Relaxed surfaces of CuGaBeCdTe4 (I-4)

Miller indices refer to the conventional cell with roughly a = 6.1 Å, c = 11.9 Å. A slab's termination, or an adsorbate's site, needn't be the most stable one. Unless it was free, the lattice is the bulk crystal's, which may come from another functional.

A (110) slab (3 Be, 3 Cd, 3 Cu, 3 Ga and 12 Te atoms), relaxed in r2SCAN with the first 8 atoms held:
24
Lattice="7.3546 0 0 -2.2839 6.991 0 0 0 25.4274" pbc="T T F"
Te 2.635 6.136 11.508
Cu 0 0 11.723
Ga 2.535 3.496 11.723
Te 0.056 2.581 11.939
Te -1.22 5.954 13.846
Cd 3.677 0 13.882
Te 3.851 2.807 13.919
Be -1.142 3.496 13.882
Te 0.07 2.608 6.985
Te 2.445 6.171 7.446
Ga 7.025 0.265 7.944
Cu 2.115 3.697 7.975
Cd -1.044 3.421 9.452
Be 1.41 6.978 9.519
Te 3.641 2.453 9.564
Te -0.943 6.238 9.648
Te 0.155 2.65 15.79
Ga 7.318 0.024 16.032
Cu 2.652 3.39 16.178
Te 2.577 6.038 16.276
Be 3.373 0.329 17.634
Cd 5.755 3.672 17.681
Te -1.054 6.373 18.244
Te 3.449 2.496 18.48

A (102) slab (5 Be, 5 Cd, 5 Cu, 5 Ga and 20 Te atoms), relaxed in r2SCAN with the first 8 atoms held:
40
Lattice="6.1068 0 0 0 17.0572 0 0 0 23.1547" pbc="T T F"
Te 1.653 0.06 11.453
Te 1.348 12.842 11.516
Be 3.053 2.078 11.591
Cu 3.053 6.342 11.591
Cd 3.053 10.607 11.591
Ga 3.053 14.871 11.591
Te 1.705 4.133 11.692
Te 1.401 8.334 11.702
Te 1.261 0.239 7.015
Te 1.687 4.442 7.062
Te 1.491 8.406 7.288
Te 1.186 12.645 7.26
Cd 2.54 14.933 7.836
Ga 2.632 2.18 7.881
Be 2.667 6.462 7.927
Cu 2.563 10.633 7.918
Te 4.668 10.773 9.306
Cu 0.14 16.986 9.349
Cd 0.034 4.285 9.409
Ga 0.016 8.595 9.422
Be 0.034 12.767 9.36
Te 4.448 6.506 9.455
Te 4.763 14.851 9.52
Te 4.532 1.962 9.605
Te 4.398 2.076 13.648
Te 4.746 6.387 13.577
Be 6.102 8.416 13.741
Ga 0.001 4.084 13.766
Te 4.803 10.534 13.799
Cu 0.091 12.736 13.788
Te 4.496 14.709 13.795
Cd 0.158 16.996 13.92
Ga 2.659 10.666 15.225
Cu 2.518 1.871 15.35
Cd 2.627 6.155 15.313
Be 2.665 14.808 15.315
Te 1.273 8.566 15.851
Te 1.516 12.811 15.972
Te 1.208 3.934 16.066
Te 1.675 16.722 16.23

A (101) slab (6 Be, 6 Cd, 6 Cu, 6 Ga and 24 Te atoms), relaxed in r2SCAN with the first 22 atoms held:
48
Lattice="7.3546 0 0 -2.2839 11.1113 0 0 0 30.6815" pbc="T T F"
Te -0.1 1.862 12.095
Te 2.436 7.418 12.095
Cu 4.819 1.157 12.624
Cu 0 6.713 12.624
Te 3.503 3.24 13.424
Te -1.316 8.796 13.424
Be 1.142 2.835 13.982
Be 3.677 8.391 13.982
Te -0.056 4.922 14.494
Te 2.479 10.477 14.494
Ga 4.819 4.513 15.341
Ga 0 10.069 15.341
Te 1.22 1.317 15.916
Te 3.756 6.873 15.916
Cd 5.961 0.636 16.699
Cd 1.142 6.192 16.699
Te 4.72 3.019 17.529
Te -0.1 8.575 17.529
Cu 2.284 2.314 18.058
Cu 4.819 7.87 18.058
Te 0.968 4.397 18.858
Te 3.503 9.953 18.858
Te 1.268 7.829 7.82
Te 6.002 2.446 7.872
Cu 6.946 0.253 8.244
Te 2.484 3.783 8.913
Be -0.64 7.406 9.025
Be 3.998 1.965 9.092
Te 5.003 9.118 9.065
Ga 2.467 8.807 9.845
Ga 0.095 3.339 9.899
Te 3.765 0.104 10.526
Te -1.06 5.655 10.544
Cd 3.596 5.012 11.199
Cd -1.184 10.586 11.233
Be 1.146 9.555 19.397
Be 5.993 3.945 19.455
Te 2.206 0.512 19.937
Te 4.702 6.042 19.905
Ga 7.043 0.187 20.79
Ga 2.231 5.541 20.875
Te 1.085 7.938 21.263
Te 6.112 2.538 21.438
Cd 3.355 2.307 21.732
Cd 5.628 7.794 21.802
Cu 2.879 8.977 22.52
Te 2.268 4.375 23.126
Te 4.919 10.074 23.172

A (103) slab (4 Be, 4 Cd, 4 Cu, 4 Ga and 16 Te atoms), relaxed in r2SCAN with the first 12 atoms held:
32
Lattice="6.1068 0 0 -3.0534 10.9249 0 0 0 27.3598" pbc="T T F"
Cd 3.053 9.987 11.35
Te 4.402 1.269 11.713
Ga 0 3.244 12.182
Te -1.401 5.475 12.485
Be 0 7.427 13.014
Te -1.348 9.422 13.514
Cu 3.053 0.684 13.846
Te 1.401 2.616 14.343
Cd 3.053 4.867 14.678
Te 1.348 7.074 15.041
Ga 3.053 9.049 15.51
Te 4.706 0.354 15.813
Te 4.13 1.939 7.388
Cu 5.914 0.454 8.059
Te 4.257 6.38 8.072
Cd -0.489 3.976 8.483
Te -1.275 10.495 9.173
Ga -0.423 8.039 9.307
Be 3.179 1.621 9.61
Te 1.709 3.584 10.129
Cu 3.208 5.732 10.386
Te 1.468 7.647 11.002
Be 0.009 2.244 16.388
Te 4.784 4.32 16.818
Cu 0.025 6.489 17.255
Te -1.594 8.477 17.598
Ga 2.58 4.182 18.251
Cd 0.138 10.749 18.276
Te 1.281 1.963 18.452
Be 2.633 8.301 19.102
Te 1.507 6.21 19.36
Te 1.766 10.034 20.322
